Relaxed surfaces of Ca3Mg2Cu2As4 (P-3m1)

Miller indices refer to the conventional cell with roughly a = 4.3 Å, c = 15.2 Å. A slab's termination, or an adsorbate's site, needn't be the most stable one. Unless it was free, the lattice is the bulk crystal's, which may come from another functional.

A (0001) slab (4 As, 3 Ca, 2 Cu and 2 Mg atoms), relaxed in r2SCAN:
11
Lattice="4.2351 0 0 -2.1175 3.6677 0 0 0 28.1902" pbc="T T F"
Mg 2.118 1.223 7.638
As 0 2.445 8.316
Ca 0 0 10.181
As 2.118 1.223 12.136
Cu 0 2.445 12.119
Ca 0 0 14.095
Cu 2.118 1.223 16.071
As 0 2.445 16.055
Ca 0 0 18.009
As 2.118 1.223 19.875
Mg 0 2.445 20.552

A (10-13) slab (16 As, 12 Ca, 8 Cu and 8 Mg atoms), relaxed in r2SCAN:
44
Lattice="4.2351 0 0 2.1175 18.6595 0 0 0 26.0142" pbc="T T F"
Mg 2.118 4.485 7.498
As 4.235 3.103 7.788
Ca 2.118 0.718 7.957
As 2.118 17.251 8.013
Cu 4.235 11.867 8.688
As 2.118 6.816 8.78
Ca 2.118 14.44 8.926
Cu 4.235 16.564 8.93
Ca 4.235 8.859 9.061
As 2.118 11.335 9.269
Mg 4.235 5.405 9.433
Mg 4.235 2.433 10.343
As 4.235 15.123 10.947
As 2.118 1.047 10.986
Ca 2.118 17.537 10.992
Cu 2.118 9.875 11.204
Ca 4.235 12.202 11.682
Ca 2.118 6.8 11.924
As 4.235 4.677 11.961
Cu 2.118 14.503 11.965
As 4.235 9.168 12.136
Mg 2.118 3.243 12.522
Mg 2.118 0.278 13.492
As 2.118 13.012 13.878
Cu 4.235 7.677 14.05
Ca 4.235 15.38 14.091
As 2.118 17.503 14.053
Ca 2.118 9.978 14.333
Cu 4.235 12.304 14.81
As 2.118 2.473 15.028
Ca 4.235 4.643 15.022
As 2.118 7.056 15.067
Mg 4.235 1.088 15.671
Mg 2.118 16.775 16.582
As 4.235 10.845 16.746
Ca 2.118 13.321 16.953
Cu 2.118 5.616 17.084
Ca 4.235 7.74 17.088
As 4.235 15.364 17.235
Cu 2.118 10.313 17.327
As 4.235 4.928 18.001
Ca 2.118 2.802 18.057
As 4.235 0.418 18.227
Mg 4.235 17.695 18.516

A (10-12) slab (32 As, 24 Ca, 16 Cu and 16 Mg atoms), relaxed in r2SCAN:
88
Lattice="8.4701 0 0 0 16.7606 0 0 0 28.211" pbc="T T F"
Ca 0 16.663 8.073
Mg 0 6.98 8.247
Cu 2.15 14.312 8.164
Cu 6.32 14.312 8.164
Mg 4.235 6.964 8.267
As 2.115 5.629 8.752
As 6.355 5.629 8.752
As 0 13.855 8.789
As 4.235 13.792 8.885
As 0 9.443 9.139
As 4.235 9.417 9.147
Ca 2.148 11.511 9.098
Ca 6.322 11.511 9.098
Ca 4.235 3.406 9.282
Ca 0 3.5 9.367
As 2.067 1.249 9.58
As 6.403 1.249 9.58
Mg 2.112 8.189 10.022
Mg 6.358 8.189 10.022
Cu 4.235 0.684 10.577
Cu 0 0.776 10.823
Cu 0 12.856 11.014
Ca 2.145 15.214 10.952
Ca 6.325 15.214 10.952
Cu 4.235 12.814 11.07
Mg 2.119 5.408 11.401
Mg 6.352 5.408 11.401
As 2.102 12.31 12.094
As 6.368 12.31 12.094
As 0 4.116 12.24
As 4.235 4.111 12.204
Ca 0 9.988 12.264
Ca 4.235 9.982 12.268
Ca 2.146 1.943 12.58
Ca 6.324 1.943 12.58
As 2.114 7.852 12.623
As 6.356 7.852 12.623
As 4.235 16.412 12.845
As 0 16.38 12.92
Mg 0 6.553 13.405
Mg 4.235 6.559 13.387
Cu 2.138 15.9 13.971
Cu 6.332 15.9 13.971
Ca 4.235 13.55 14.106
Ca 0 13.551 14.105
Cu 2.097 11.2 14.24
Cu 6.373 11.2 14.24
Mg 0 3.781 14.824
Mg 4.235 3.787 14.806
As 4.235 10.72 15.291
As 0 10.689 15.366
As 2.121 2.488 15.588
As 6.349 2.488 15.588
Ca 2.089 8.397 15.631
Ca 6.381 8.397 15.631
Ca 0 0.358 15.943
Ca 4.235 0.352 15.947
As 0 6.229 16.007
As 4.235 6.224 15.971
As 2.133 14.79 16.117
As 6.337 14.79 16.117
Mg 2.116 4.932 16.81
Mg 6.354 4.932 16.81
Cu 0 14.286 17.141
Cu 4.235 14.245 17.197
Ca 2.09 11.887 17.259
Ca 6.38 11.887 17.259
Cu 4.235 9.563 17.388
Cu 0 9.656 17.634
Mg 2.123 2.151 18.189
Mg 6.347 2.151 18.189
As 2.168 9.091 18.631
As 6.303 9.091 18.631
Ca 4.235 6.839 18.844
Ca 0 6.934 18.929
As 0 0.923 19.064
As 4.235 0.897 19.072
Ca 2.087 15.59 19.113
Ca 6.383 15.59 19.113
As 0 13.308 19.327
As 4.235 13.246 19.422
As 2.12 4.71 19.459
As 6.35 4.71 19.459
Mg 0 3.376 19.944
Mg 4.235 3.36 19.964
Cu 2.085 12.789 20.047
Cu 6.385 12.789 20.047
Ca 4.235 10.438 20.138

A (10-14) slab (16 As, 12 Ca, 8 Cu and 8 Mg atoms), relaxed in r2SCAN with the first 22 atoms held:
44
Lattice="4.2351 0 0 0 21.0318 0 0 0 23.9025" pbc="T T F"
As 2.118 0.72 10.141
Cu 0 5.975 10.138
As 2.118 11.352 10.255
Mg 0 20.289 10.424
Ca 0 2.87 10.528
Ca 2.118 8.24 10.637
Ca 0 13.61 10.746
Mg 0 17.222 10.851
As 2.118 5.128 11.02
Cu 0 10.505 11.136
As 2.118 15.76 11.133
Cu 2.118 3.416 12.766
As 0 19.193 12.769
As 0 8.794 12.883
Mg 2.118 17.731 13.052
Ca 2.118 0.312 13.156
Ca 0 5.682 13.265
Ca 2.118 11.052 13.374
Mg 2.118 14.664 13.479
As 0 2.569 13.648
Cu 2.118 7.947 13.765
As 0 13.202 13.761
As 0 3.413 7.532
Cu 2.118 8.308 7.715
As 0 13.866 7.741
Mg 2.118 2.09 7.884
Ca 2.118 5.342 7.89
Ca 2.118 15.955 8.109
Ca 0 10.905 8.18
As 0 7.74 8.325
As 0 18.302 8.408
Mg 2.118 19.654 8.397
Cu 2.118 13.033 8.489
Cu 0 0.889 15.414
Mg 0 15.299 15.505
As 2.118 16.651 15.494
As 2.118 6.181 15.577
Ca 2.118 3.016 15.722
Ca 0 18.998 15.793
Ca 0 8.58 16.013
Mg 0 11.832 16.018
As 2.118 0.056 16.162
Cu 0 5.613 16.187
As 2.118 10.509 16.371
